Relaxed point defects in Sc2CuGa8 (P4/mmm)

Each is one defect in a periodic cell, named by the atoms that it adds and removes. Nearby atoms may have rearranged, and its site needn't be the most stable one. Unless it was free, the lattice is the bulk crystal's, which may come from another functional.

One Cu vacancy (Cu4Ga40Sc10), relaxed in r2SCAN:
54
Lattice="-4.177 -8.3539 0 -8.3539 4.177 0 8.3539 4.177 -10.5461" pbc="T T T"
Cu -0.041 -0.003 -10.543
Ga 2.22 -4.163 -9.268
Ga 4.185 -2.217 -9.266
Ga -2.221 0 -9.265
Ga -0.007 6.397 -9.267
Ga -0.003 -2.091 -9.2
Ga 2.088 -0.004 -9.21
Ga -0.011 2.088 -9.208
Ga 4.178 2.091 -9.211
Ga -2.089 4.178 -9.203
Ga 2.089 4.185 -9.214
Sc 0.006 -4.175 -7.251
Ga -2.1 -2.09 -7.34
Ga 2.096 -2.088 -7.342
Sc 4.179 -0.003 -7.251
Ga -2.095 2.086 -7.342
Ga 2.086 2.095 -7.346
Sc -0.007 4.185 -7.253
Ga -2.091 6.275 -7.336
Sc -4.181 -0.002 -7.205
Sc -0.01 -0.004 -7.241
Ga -2.088 -4.182 -5.278
Ga -4.182 -2.099 -5.267
Ga 0 -2.099 -5.275
Ga -6.274 -0.002 -5.266
Ga -2.088 0 -5.273
Ga 2.097 0.002 -5.28
Ga -4.177 2.099 -5.271
Ga 0.006 2.099 -5.279
Ga 4.177 2.088 -5.273
Ga -2.089 4.182 -5.269
Sc -4.17 -4.185 -3.293
Sc -8.356 0.003 -3.295
Sc -4.167 0.004 -3.305
Sc 0.004 0.002 -3.342
Sc -4.183 4.175 -3.295
Ga -2.086 -6.275 -3.21
Ga -6.263 -2.095 -3.2
Ga -2.082 -2.086 -3.204
Ga -6.273 2.088 -3.205
Ga -2.077 2.09 -3.206
Ga -4.17 -6.397 -1.279
Ga -6.266 -4.185 -1.332
Ga -2.088 -4.178 -1.343
Ga -8.355 -2.091 -1.335
Ga -4.166 -2.088 -1.338
Ga -6.265 0.004 -1.336
Ga -1.956 0 -1.281
Ga -4.174 2.091 -1.346
Ga -8.362 2.217 -1.28
Ga -6.397 4.163 -1.278
Cu -4.175 -4.215 0.001
Cu -8.356 0.038 -0.001
Cu -4.136 0.003 -0.004

One interstitial H atom (Cu4Ga32HSc8), relaxed in r2SCAN with the lattice free:
45
Lattice="8.4045 -0.0128 0 -4.1959 -4.1958 10.521 -16.7834 -16.7834 21.042" pbc="T T T"
Ga -2.12 -2.123 3.183
Ga 2.094 -2.106 3.194
Ga -2.054 -4.172 5.257
Ga 1.939 -4.007 5.257
Sc -4.241 -4.244 7.16
Sc -0.002 -4.22 7.249
Ga -4.214 -6.316 9.18
Ga 0.01 -6.327 9.192
Ga -2.124 -4.232 9.164
Ga 2.092 -4.23 9.18
Cu -4.22 -4.223 10.516
Cu -0.015 -4.227 10.518
Ga -6.32 -8.428 11.871
Ga -2.104 -8.426 11.855
Ga -4.198 -6.319 11.86
Ga -0.02 -6.336 11.871
Ga -10.52 -10.523 13.701
Ga -6.286 -10.51 13.715
Sc -4.198 -8.416 13.786
Sc -8.437 -8.44 13.875
Ga -10.491 -12.584 15.778
Ga -8.187 -10.664 15.778
Ga -4.176 -10.507 15.778
H -9.054 -9.058 15.778
Sc -12.598 -12.601 17.754
Sc -8.4 -12.605 17.77
Ga -6.286 -10.51 17.841
Ga -10.52 -10.523 17.855
Ga -12.589 -14.711 19.697
Ga -8.412 -14.727 19.685
Ga -10.507 -12.594 19.713
Ga -6.303 -12.605 19.697
Cu -12.612 -12.615 21.04
Cu -8.406 -12.618 21.039
Ga -14.702 -16.789 22.364
Ga -10.499 -16.801 22.381
Ga -12.606 -14.708 22.376
Ga -8.382 -14.718 22.364
Sc -16.794 -16.797 24.323
Sc -12.596 -16.801 24.307
Ga -16.859 -18.869 26.299
Ga -12.548 -18.853 26.299
Ga -10.462 -16.875 26.299
Ga -18.903 -18.906 28.373
Ga -14.69 -18.89 28.362

One interstitial He atom (Cu8Ga64HeSc16), relaxed in r2SCAN with the lattice free:
89
Lattice="-8.3828 -8.3828 0 8.3828 0 -10.5347 16.7656 -16.7656 -21.0693" pbc="T T T"
Ga 20.96 -18.853 -30.244
Ga 23.041 -16.772 -30.244
Ga 14.651 -23.056 -28.346
Sc 16.766 -20.96 -28.303
Ga 18.862 -18.845 -28.346
Sc 20.952 -16.763 -28.284
Ga 12.558 -23.056 -26.31
Ga 14.67 -20.97 -26.325
Ga 16.775 -18.865 -26.325
Ga 18.862 -16.753 -26.31
Sc 12.574 -20.96 -24.348
Ga 14.67 -18.865 -24.273
Sc 16.766 -16.769 -24.348
Ga 18.862 -14.673 -24.199
Ga 10.479 -20.84 -22.41
Ga 12.577 -18.853 -22.407
Ga 14.658 -16.772 -22.407
Ga 16.646 -14.673 -22.41
Cu 8.375 -20.952 -21.058
Cu 8.392 -16.76 -21.058
Cu 12.565 -16.76 -21.058
Cu 12.565 -12.587 -21.058
Ga 8.263 -23.056 -19.706
Ga 10.479 -20.84 -19.706
Ga 8.38 -18.853 -19.709
Ga 10.479 -16.775 -19.704
Ga 8.377 -14.673 -19.704
Ga 12.58 -14.673 -19.704
Ga 10.479 -12.572 -19.704
Ga 14.658 -12.575 -19.709
Ga 12.577 -10.494 -19.709
Ga 14.682 -8.389 -19.709
Ga 6.287 -18.865 -17.843
Ga 6.307 -14.673 -17.811
Ga 10.479 -14.673 -17.837
Ga 10.479 -10.501 -17.811
Sc 12.574 -8.386 -17.768
Sc 8.389 -16.763 -17.749
Sc 8.389 -12.583 -17.749
Sc 12.569 -12.583 -17.749
Ga 6.287 -16.759 -15.791
Ga 8.399 -14.673 -15.775
Ga 6.287 -12.587 -15.791
Ga 10.479 -12.594 -15.775
Ga 8.393 -10.482 -15.791
Ga 12.565 -10.482 -15.791
Ga 10.479 -8.37 -15.806
Ga 12.558 -6.29 -15.806
Sc 4.186 -16.763 -13.832
Ga 6.268 -14.673 -13.77
Sc 4.186 -12.583 -13.832
Sc 8.383 -12.578 -13.813
Ga 10.479 -10.463 -13.77
Sc 8.389 -8.381 -13.832
Ga 6.287 -10.482 -13.738
Ga 10.479 -6.29 -13.744
Ga 2.096 -16.775 -11.877
Ga 4.197 -14.673 -11.877
Ga 2.096 -12.572 -11.877
Ga 6.276 -12.575 -11.872
Ga 4.194 -10.494 -11.872
Ga 8.38 -10.47 -11.872
Ga 2.096 -8.506 -11.875
Ga 6.299 -8.389 -11.872
Ga 4.312 -6.29 -11.875
Ga 8.377 -6.29 -11.877
Cu 0.01 -12.587 -10.523
Cu -0.008 -8.394 -10.523
Cu 4.2 -8.394 -10.523
He 2.096 -6.29 -10.523
Cu 4.2 -4.186 -10.523
Ga -0.002 -10.494 -9.174
Ga 2.096 -8.506 -9.171
Ga 4.312 -6.29 -9.171
Ga 6.299 -4.192 -9.174
Ga 2.096 -6.29 -7.382
Ga -2.095 -10.482 -7.309
Sc 0.001 -8.386 -7.233
Sc 4.192 -4.195 -7.233
Ga -2.095 -8.377 -5.256
Ga 0.017 -6.29 -5.271
Ga 2.096 -4.211 -5.271
Ga 4.182 -2.099 -5.256
Sc -4.191 -8.386 -3.278
Sc 0.006 -4.2 -3.297
Ga -2.076 -6.29 -3.235
Ga 2.096 -2.118 -3.235
Ga -2.083 -4.192 -1.337
Ga -0.002 -2.111 -1.337

One interstitial Co atom (CoCu8Ga64Sc16), relaxed in r2SCAN with the lattice free:
89
Lattice="-8.3781 -8.3781 0 8.3781 0 -10.5411 16.7562 -16.7562 -21.0823" pbc="T T T"
Ga 20.941 -18.875 -30.273
Ga 23.065 -16.752 -30.273
Ga 14.655 -23.043 -28.412
Ga 18.854 -18.844 -28.412
Sc 16.766 -20.955 -28.327
Sc 20.943 -16.754 -28.328
Ga 12.58 -23.043 -26.358
Ga 14.663 -20.945 -26.358
Ga 16.756 -18.852 -26.358
Ga 18.854 -16.769 -26.358
Sc 12.565 -20.954 -24.388
Sc 16.765 -16.754 -24.388
Ga 14.665 -18.854 -24.318
Ga 18.854 -14.665 -24.338
Ga 10.476 -20.972 -22.437
Ga 12.563 -18.833 -22.443
Ga 10.476 -16.818 -22.398
Ga 14.644 -16.752 -22.443
Ga 12.629 -14.665 -22.398
Ga 16.783 -14.665 -22.437
Cu 12.585 -20.934 -21.129
Cu 16.745 -16.774 -21.129
Cu 16.745 -12.556 -21.129
Cu 8.367 -16.774 -21.045
Cu 12.585 -16.774 -21.045
Cu 12.585 -12.556 -21.045
Ga 8.323 -23.043 -19.776
Ga 10.476 -20.89 -19.776
Ga 8.389 -18.875 -19.732
Ga 10.476 -16.736 -19.737
Ga 8.405 -14.665 -19.737
Ga 12.547 -14.665 -19.737
Ga 10.476 -12.594 -19.737
Ga 14.686 -12.578 -19.732
Ga 12.563 -10.455 -19.732
Ga 14.644 -8.374 -19.732
Ga 6.287 -18.854 -17.856
Ga 6.297 -14.665 -17.871
Ga 10.476 -10.486 -17.871
Sc 8.387 -16.754 -17.787
Ga 10.476 -14.665 -17.836
Sc 8.387 -12.576 -17.787
Sc 12.565 -12.576 -17.787
Sc 12.565 -8.375 -17.786
Ga 4.196 -18.856 -15.817
Ga 6.289 -16.763 -15.817
Ga 4.479 -14.665 -15.817
Ga 8.373 -14.665 -15.817
Ga 6.289 -12.567 -15.817
Ga 10.476 -12.561 -15.817
Ga 8.378 -10.478 -15.817
Ga 10.476 -8.668 -15.817
Sc 4.186 -16.753 -13.848
Ga 6.297 -14.665 -13.762
Sc 4.186 -12.577 -13.848
Sc 8.387 -12.576 -13.846
Ga 6.287 -10.476 -13.777
Ga 10.476 -10.486 -13.762
Sc 8.388 -8.375 -13.848
Ga 10.476 -6.287 -13.456
Ga 6.266 -12.578 -11.902
Ga 2.098 -12.512 -11.857
Ga 4.185 -10.497 -11.902
Ga 8.389 -10.455 -11.902
Ga 6.308 -8.374 -11.902
Ga 8.323 -6.287 -11.857
Cu 4.207 -8.396 -10.588
Cu -0.011 -12.556 -10.504
Ga 0.011 -10.455 -9.191
Ga 2.098 -8.44 -9.235
Ga 4.251 -6.287 -9.235
Ga 6.266 -4.2 -9.191
Ga 2.098 -6.287 -7.637
Ga -2.091 -10.476 -7.315
Sc 0.01 -8.375 -7.245
Sc 4.186 -4.198 -7.245
Ga -4.182 -10.474 -5.276
Ga -2.093 -8.385 -5.276
Ga -0.283 -6.287 -5.276
Co 2.098 -6.287 -5.276
Ga 2.098 -3.906 -5.276
Sc -4.191 -8.376 -3.305
Sc 0.01 -4.198 -3.306
Ga -2.101 -6.287 -3.221
Ga 2.098 -2.088 -3.221
Ga -6.28 -8.358 -1.355
Ga -4.209 -6.287 -1.355
Ga -2.07 -4.2 -1.36
Ga 0.011 -2.119 -1.36

One interstitial Ni atom (Cu8Ga64NiSc16), relaxed in r2SCAN with the lattice free:
89
Lattice="-8.387 -8.387 0 8.387 0 -10.531 16.7739 -16.7739 -21.0619" pbc="T T T"
Ga 20.964 -18.894 -30.246
Ga 23.088 -16.77 -30.246
Ga 14.659 -23.067 -28.391
Ga 18.874 -18.853 -28.391
Sc 16.778 -20.971 -28.299
Sc 20.965 -16.771 -28.301
Ga 12.591 -23.067 -26.332
Ga 14.672 -20.958 -26.332
Ga 16.765 -18.865 -26.332
Ga 18.874 -16.784 -26.332
Sc 12.578 -20.977 -24.364
Sc 16.784 -16.771 -24.364
Ga 14.681 -18.874 -24.29
Ga 18.874 -14.68 -24.321
Ga 10.487 -21.008 -22.415
Ga 12.577 -18.854 -22.419
Ga 10.487 -16.849 -22.379
Ga 14.66 -16.77 -22.419
Ga 12.656 -14.68 -22.379
Ga 16.815 -14.68 -22.415
Cu 12.597 -20.958 -21.108
Cu 16.765 -16.79 -21.108
Cu 16.765 -12.571 -21.108
Cu 8.378 -16.79 -21.026
Cu 12.597 -16.79 -21.026
Cu 12.597 -12.571 -21.026
Ga 8.319 -23.067 -19.755
Ga 10.487 -20.899 -19.755
Ga 8.398 -18.894 -19.715
Ga 10.487 -16.74 -19.719
Ga 8.428 -14.68 -19.719
Ga 12.547 -14.68 -19.719
Ga 10.487 -12.621 -19.719
Ga 14.701 -12.591 -19.715
Ga 12.577 -10.467 -19.715
Ga 14.66 -8.383 -19.715
Ga 6.315 -14.68 -17.86
Ga 10.487 -10.508 -17.86
Ga 6.294 -18.874 -17.844
Sc 8.397 -16.771 -17.77
Ga 10.487 -14.68 -17.813
Sc 8.397 -12.59 -17.77
Sc 12.578 -12.59 -17.77
Sc 12.583 -8.39 -17.768
Ga 4.21 -18.883 -15.801
Ga 6.303 -16.79 -15.801
Ga 4.509 -14.68 -15.801
Ga 8.384 -14.68 -15.801
Ga 6.303 -12.571 -15.801
Ga 10.487 -12.577 -15.801
Ga 8.378 -10.496 -15.801
Ga 10.487 -8.702 -15.801
Sc 4.196 -16.777 -13.835
Sc 4.196 -12.584 -13.835
Sc 8.397 -12.59 -13.833
Ga 6.294 -10.487 -13.759
Sc 8.391 -8.39 -13.835
Ga 6.315 -14.68 -13.742
Ga 10.487 -10.508 -13.742
Ga 10.487 -6.294 -13.422
Ga 6.274 -12.591 -11.888
Ga 4.19 -10.507 -11.888
Ga 8.398 -10.467 -11.888
Ga 6.314 -8.383 -11.888
Ga 2.1 -12.512 -11.848
Ga 8.319 -6.294 -11.848
Cu 4.21 -8.403 -10.577
Cu -0.009 -12.571 -10.495
Ga 0.011 -10.467 -9.184
Ga 2.1 -8.462 -9.224
Ga 4.269 -6.294 -9.224
Ga 6.274 -4.204 -9.184
Ga 2.1 -6.294 -7.65
Ga -2.093 -10.487 -7.313
Sc 0.004 -8.39 -7.237
Sc 4.196 -4.197 -7.237
Ga -4.177 -10.478 -5.27
Ga -2.102 -8.403 -5.27
Ga -0.309 -6.294 -5.27
Ni 2.1 -6.294 -5.27
Ga 2.1 -3.885 -5.27
Sc -4.196 -8.384 -3.302
Sc 0.004 -4.197 -3.304
Ga -2.114 -6.294 -3.211
Ga 2.1 -2.079 -3.211
Ga -6.287 -8.353 -1.353
Ga -4.227 -6.294 -1.353
Ga -2.073 -4.204 -1.357
Ga 0.011 -2.12 -1.357

One interstitial F atom (Cu8FGa64Sc16), relaxed in r2SCAN with the lattice free:
89
Lattice="-8.3779 -8.3779 0 8.3779 0 -10.5364 16.7558 -16.7558 -21.0728" pbc="T T T"
Ga 20.945 -18.842 -30.26
Ga 23.009 -16.778 -30.26
Ga 14.644 -23.052 -28.383
Ga 18.841 -18.855 -28.383
Sc 16.752 -20.963 -28.337
Sc 20.93 -16.762 -28.306
Ga 14.652 -20.975 -26.346
Ga 16.764 -18.863 -26.346
Ga 18.841 -16.767 -26.335
Ga 20.934 -14.674 -26.335
Sc 12.552 -20.963 -24.355
Sc 16.752 -16.763 -24.355
Ga 14.652 -18.863 -24.317
Ga 18.841 -14.674 -24.297
Ga 10.463 -20.912 -22.403
Ga 12.567 -18.842 -22.432
Ga 14.631 -16.778 -22.432
Ga 16.701 -14.674 -22.403
Cu 12.543 -16.754 -21.078
Cu 16.699 -12.531 -21.078
Ga 8.323 -23.052 -19.753
Ga 10.463 -20.912 -19.753
Ga 8.36 -18.842 -19.723
Ga 10.463 -16.77 -19.721
Ga 8.368 -14.674 -19.721
Ga 12.559 -14.674 -19.721
Ga 10.463 -12.579 -19.721
Ga 14.631 -12.57 -19.723
Ga 12.567 -10.506 -19.723
Ga 14.674 -8.4 -19.723
Ga 6.274 -18.863 -17.839
Sc 8.375 -16.762 -17.769
Ga 6.282 -14.674 -17.847
Ga 10.463 -14.674 -17.84
Sc 8.375 -12.586 -17.769
Sc 12.552 -12.586 -17.769
Ga 10.463 -10.493 -17.847
Sc 12.552 -8.385 -17.801
Ga 6.274 -16.751 -15.81
Ga 8.37 -14.674 -15.799
Ga 6.274 -12.597 -15.81
Ga 10.463 -12.581 -15.799
Ga 8.386 -10.485 -15.81
Ga 12.54 -10.485 -15.81
Ga 10.463 -8.389 -15.82
Ga 12.556 -6.296 -15.82
Sc 4.174 -16.762 -13.85
Ga 6.266 -14.674 -13.772
Sc 4.174 -12.586 -13.85
Sc 8.374 -12.585 -13.818
Ga 6.274 -10.485 -13.78
Ga 10.463 -10.477 -13.772
Sc 8.375 -8.384 -13.85
Ga 10.463 -6.296 -13.779
Ga 2.085 -16.77 -11.898
Ga 4.181 -14.674 -11.898
Ga 2.085 -12.579 -11.898
Ga 6.253 -12.57 -11.896
Ga 4.189 -10.506 -11.896
Ga 8.36 -10.464 -11.896
Ga 2.085 -8.437 -11.866
Ga 6.296 -8.4 -11.896
Ga 4.226 -6.296 -11.866
Ga 8.368 -6.296 -11.898
Cu 0.005 -16.754 -10.541
Cu 0.005 -12.594 -10.541
Cu 4.166 -12.594 -10.541
Cu 4.228 -8.439 -10.541
Ga -0.018 -10.506 -9.187
Ga 2.085 -8.437 -9.217
Ga 4.226 -6.296 -9.217
Ga 6.296 -4.193 -9.187
Ga -2.104 -10.485 -7.302
Sc -0.004 -8.385 -7.264
Ga 2.085 -6.296 -7.322
Sc 4.174 -4.207 -7.264
Ga -2.104 -8.373 -5.273
Ga -0.007 -6.296 -5.284
Ga 2.085 -4.203 -5.284
Ga 4.163 -2.107 -5.273
Sc -4.203 -8.385 -3.282
Sc -0.003 -4.208 -3.313
Ga -2.096 -6.296 -3.236
Ga 2.085 -2.115 -3.236
Ga -2.082 -4.193 -1.359
Ga -0.018 -2.128 -1.359
F -6.292 -6.296 -0.005
Cu -4.15 -4.153 -0.005
Cu -0.057 -0.061 -0.005

One interstitial N atom (Cu8Ga64NSc16), relaxed in r2SCAN with the lattice free:
89
Lattice="-8.4318 -8.3979 -0.0143 8.4139 0 -10.4815 16.8278 -16.7959 -20.963" pbc="T T T"
Ga 16.82 -23.098 -30.068
Ga 18.945 -21.005 -30.095
Ga 21.044 -18.909 -30.098
Ga 23.172 -16.816 -30.073
Ga 14.669 -23.098 -28.274
Ga 18.93 -18.893 -28.259
Sc 16.83 -21.013 -28.116
Sc 21.05 -16.807 -28.145
Ga 14.703 -21.071 -26.168
Ga 16.792 -18.868 -26.219
Ga 18.897 -16.823 -26.224
Ga 20.923 -14.7 -26.2
Sc 12.532 -20.961 -24.27
Sc 16.805 -16.786 -24.252
Ga 14.707 -18.927 -24.164
Ga 18.866 -14.7 -24.188
Ga 10.493 -21.029 -22.304
Ga 12.563 -18.895 -22.301
Ga 10.583 -16.838 -22.292
Ga 14.754 -16.83 -22.286
Ga 12.715 -14.7 -22.257
Ga 16.804 -14.7 -22.286
Ga 16.842 -10.531 -22.289
Cu 8.426 -21.017 -20.934
Cu 12.676 -16.813 -20.931
Cu 12.676 -12.587 -20.931
Ga 8.472 -14.7 -19.669
Ga 14.756 -8.427 -19.666
Ga 8.434 -18.885 -19.646
Ga 10.539 -16.779 -19.638
Ga 12.62 -14.7 -19.608
Ga 10.539 -12.62 -19.638
Ga 14.758 -12.583 -19.592
Ga 12.63 -10.49 -19.616
Ga 6.323 -18.9 -17.769
Ga 6.325 -14.7 -17.821
Ga 10.519 -14.7 -17.756
Ga 10.516 -10.506 -17.777
Sc 8.41 -16.789 -17.725
Sc 8.41 -12.611 -17.725
Sc 12.636 -12.593 -17.663
Sc 12.658 -8.397 -17.709
Ga 8.42 -14.7 -15.754
Ga 4.218 -18.888 -15.749
Ga 6.311 -16.775 -15.75
Ga 6.311 -12.625 -15.75
Ga 10.483 -12.576 -15.743
Ga 8.378 -10.532 -15.738
Ga 10.576 -8.485 -15.739
Ga 12.625 -6.302 -15.737
Sc 4.232 -16.825 -13.767
Sc 4.232 -12.574 -13.767
Sc 8.391 -12.613 -13.771
Sc 8.481 -8.436 -13.765
Ga 6.312 -14.7 -13.698
Ga 6.293 -10.473 -13.682
Ga 10.502 -10.532 -13.673
N 8.829 -6.302 -13.727
Ga 10.773 -6.302 -13.642
Ga 6.306 -8.409 -11.862
Ga 2.169 -12.561 -11.811
Ga 6.34 -12.57 -11.805
Ga 4.15 -10.504 -11.819
Ga 8.016 -6.302 -11.844
Cu 0.04 -16.775 -10.561
Cu 0.04 -12.625 -10.561
Cu 0.012 -8.383 -10.453
Cu 4.223 -8.403 -10.505
Cu 4.223 -4.201 -10.505
Ga 0.02 -10.515 -9.165
Ga 4.235 -6.302 -9.167
Ga 6.343 -4.177 -9.185
Ga 2.117 -8.395 -9.132
Ga -2.091 -10.5 -7.287
Ga 2.14 -6.302 -7.259
Sc 0.002 -8.387 -7.153
Sc 4.244 -4.206 -7.228
Ga -4.196 -10.511 -5.268
Ga 2.162 -4.119 -5.258
Ga -2.125 -8.328 -5.205
Ga -0.105 -6.302 -5.228
Sc -4.296 -8.438 -3.307
Sc 0.067 -4.167 -3.284
Ga -2.422 -6.302 -3.183
Ga 2.088 -2.072 -3.191
Ga -4.373 -6.302 -1.357
Ga -2.108 -4.195 -1.38
Ga -6.335 -8.37 -1.341
Ga 0.015 -2.072 -1.326

One interstitial B atom (BCu8Ga64Sc16), relaxed in r2SCAN with the lattice free:
89
Lattice="-8.3238 -8.3242 -0.0012 0 8.3246 -10.694 16.6475 16.6492 -21.3881" pbc="T T T"
Ga 10.4 16.514 -26.834
Ga 12.639 18.747 -26.832
Ga 6.214 12.502 -26.707
Ga 8.324 14.611 -26.706
Sc 8.314 12.51 -24.719
Sc 12.389 16.759 -24.717
Ga 10.4 14.616 -24.619
Ga 14.531 18.749 -24.617
Ga 6.209 12.511 -22.76
Ga 8.313 14.614 -22.76
Ga 12.487 14.614 -22.76
Ga 14.533 16.662 -22.76
Ga 8.313 10.424 -22.748
Ga 10.4 12.513 -22.747
Ga 4.102 10.423 -22.618
Ga 10.4 16.714 -22.617
Cu 8.304 12.518 -21.408
Cu 12.496 12.518 -21.408
Cu 16.628 16.651 -21.409
Cu 4.185 8.315 -21.314
Ga 8.319 10.422 -20.051
Ga 10.4 12.503 -20.051
Ga 6.249 8.328 -20.007
Ga 2.076 8.383 -19.97
Ga 4.116 10.422 -19.968
Ga 6.247 12.515 -20.006
Ga 8.306 14.575 -20.006
Ga 12.495 14.575 -20.006
Ga 2.076 6.289 -18.161
Ga 6.21 10.422 -18.159
Ga 6.239 6.26 -18.064
Sc 8.307 8.329 -18.089
Ga 10.4 10.423 -18.13
Sc 8.307 12.515 -18.088
Sc 12.493 12.515 -18.088
Sc 4.17 8.329 -17.998
Ga 2.076 4.343 -16.138
Ga 8.162 10.423 -16.138
Ga -2.061 4.178 -16.013
Ga -0.006 6.236 -16.012
Ga 4.158 6.236 -16.012
Ga 2.076 8.317 -16.015
Ga 6.265 8.344 -16.012
Ga 4.182 10.422 -16.015
Ga 10.4 10.429 -14.872
Sc 0.084 4.092 -14.025
Sc 4.069 4.092 -14.025
Ga 6.24 6.262 -13.983
Sc 4.162 8.338 -14.024
Sc 8.411 8.434 -14.023
Ga 2.076 6.23 -13.922
Ga 6.269 10.424 -13.923
B 2.076 2.092 -12.857
Ga -4.16 2.099 -12.054
Ga -2.056 4.187 -12.066
Ga -0.011 6.232 -12.066
Ga 4.164 6.232 -12.066
Ga 2.076 8.336 -12.052
Ga 6.268 8.337 -12.066
Ga 0.051 2.099 -11.924
Ga 2.076 4.124 -11.926
Cu 4.172 8.327 -10.714
Cu -0.032 -0.009 -10.62
Cu -0.03 4.205 -10.619
Cu 4.183 4.205 -10.619
Ga -6.247 0.016 -9.357
Ga -4.166 2.097 -9.357
Ga -2.096 0.003 -9.313
Ga 0.037 2.097 -9.274
Ga 2.076 4.137 -9.274
Ga -2.094 4.191 -9.312
Ga -0.017 6.269 -9.312
Ga 4.17 6.269 -9.312
Ga -6.247 -2.092 -7.464
Ga -2.057 2.097 -7.465
Ga -2.087 -2.065 -7.37
Sc -4.154 0.004 -7.395
Sc -0.017 0.004 -7.304
Ga 2.076 2.096 -7.337
Sc -0.015 4.19 -7.304
Sc 4.168 4.19 -7.304
Ga -6.247 -4.124 -5.321
Ga -4.171 -2.038 -5.318
Ga -2.112 0.019 -5.318
Ga -0.029 2.098 -5.321
Sc -4.161 -4.139 -3.331
Ga -2.087 -2.062 -3.289
Sc -0.009 0.013 -3.33
Ga 2.076 2.098 -3.271

One interstitial C atom (CCu8Ga64Sc16), relaxed in r2SCAN with the lattice free:
89
Lattice="-8.352 -8.4196 0 8.352 0 -10.5624 16.704 -16.8393 -21.1248" pbc="T T T"
Ga 16.715 -23.157 -30.304
Ga 18.808 -21.06 -30.324
Ga 20.891 -18.948 -30.337
Ga 22.975 -16.835 -30.324
Ga 14.598 -23.157 -28.46
Ga 18.799 -18.944 -28.459
Sc 16.715 -21.042 -28.356
Sc 20.881 -16.848 -28.386
Ga 12.552 -23.157 -26.426
Ga 14.61 -21.001 -26.424
Ga 16.715 -18.887 -26.425
Ga 18.803 -16.829 -26.407
Sc 12.567 -21.07 -24.433
Sc 16.715 -16.811 -24.432
Ga 18.816 -14.738 -24.359
Ga 14.613 -18.902 -24.338
Ga 10.443 -21.064 -22.475
Ga 12.539 -18.948 -22.479
Ga 10.461 -16.862 -22.46
Ga 14.636 -16.831 -22.475
Ga 16.715 -14.738 -22.455
Ga 12.567 -14.738 -22.445
Ga 16.715 -10.581 -22.449
Cu 8.363 -21.075 -21.088
Cu 12.55 -16.85 -21.122
Cu 12.55 -12.626 -21.122
Ga 8.363 -18.95 -19.78
Ga 10.456 -16.855 -19.777
Ga 12.523 -14.738 -19.775
Ga 10.456 -12.621 -19.777
Ga 14.623 -12.64 -19.762
Ga 12.539 -10.528 -19.775
Ga 14.622 -8.435 -19.777
Ga 8.363 -14.738 -19.743
Ga 6.28 -18.944 -17.897
Ga 6.27 -14.738 -17.887
Ga 10.456 -14.738 -17.887
Ga 10.447 -10.531 -17.897
Sc 8.363 -16.834 -17.84
Sc 8.363 -12.641 -17.84
Sc 12.529 -12.628 -17.824
Sc 12.55 -8.428 -17.824
Ga 8.363 -14.738 -15.861
Ga 8.363 -10.588 -15.862
Ga 10.469 -8.475 -15.861
Ga 12.526 -6.318 -15.864
Ga 4.187 -18.948 -15.838
Ga 6.276 -16.829 -15.844
Ga 6.276 -12.646 -15.844
Ga 10.451 -12.646 -15.844
Sc 4.159 -16.825 -13.87
Sc 4.159 -12.65 -13.87
Sc 8.363 -12.665 -13.869
Sc 8.363 -8.531 -13.879
C 8.363 -6.318 -13.881
Ga 6.263 -14.738 -13.796
Ga 6.261 -10.573 -13.776
Ga 10.466 -10.573 -13.776
Ga 10.491 -6.318 -13.774
Ga 2.109 -12.614 -11.898
Ga 6.284 -12.644 -11.912
Ga 4.187 -10.528 -11.916
Ga 6.266 -8.442 -11.898
Ga 8.363 -6.318 -11.827
Cu 4.177 -8.43 -10.56
Cu 8.363 -8.432 -10.579
Cu 4.177 -4.206 -10.56
Cu 8.363 -4.204 -10.579
Cu 0.011 -8.4 -10.525
Ga 0.011 -10.526 -9.217
Ga 2.104 -8.416 -9.199
Ga 4.204 -6.318 -9.213
Ga 6.27 -4.201 -9.215
Ga -2.072 -10.531 -7.334
Ga 2.129 -6.318 -7.335
Sc 4.198 -4.208 -7.261
Sc 0.011 -8.433 -7.231
Ga 0.011 -6.318 -5.358
Ga -4.165 -10.528 -5.275
Ga -2.094 -8.475 -5.299
Ga 2.117 -4.161 -5.299
Sc -4.137 -8.405 -3.308
Sc 0.011 -4.105 -3.317
Ga -2.117 -6.318 -3.211
Ga 2.114 -2.063 -3.214
Ga -6.261 -8.412 -1.35
Ga -4.193 -6.318 -1.32
Ga -2.086 -4.194 -1.336
Ga 0.011 -2.055 -1.324
